Relaxed structures: Fm-3m TaC(100) on Fm-3m TiC(100)

1 cell of TaC(100) on 1 of TiC(100), with [01-1] along [011]; the film is strained by −2.9% and −2.9% in the plane and +0.8% along its normal. The learned potential PET-MAD placed the film on the substrate, for up to three pairs of terminations. DFT then relaxed up to 6 Å on each side of the interface, with the rest of the substrate held and the rest of the film rigid, and the same atoms of each slab alone.

The strained slab of Fm-3m TaC(100) alone (6 C and 6 Ta atoms), relaxed in r2SCAN+rVV10:
12
Lattice="3.0589 0 0 0 3.0589 0 0 0 25.6" pbc="T T F"
C 0.002 3.05 7.09
Ta 1.531 1.52 7.326
C 1.532 1.52 9.389
Ta 0.002 3.05 9.531
Ta 1.531 1.52 11.635
C 0.002 3.049 11.738
C 1.531 1.52 13.927
Ta 0.002 3.049 13.927
Ta 1.53 1.521 16.116
C 0.001 3.051 16.197
Ta 0.005 3.054 18.273
C 1.534 1.525 18.525
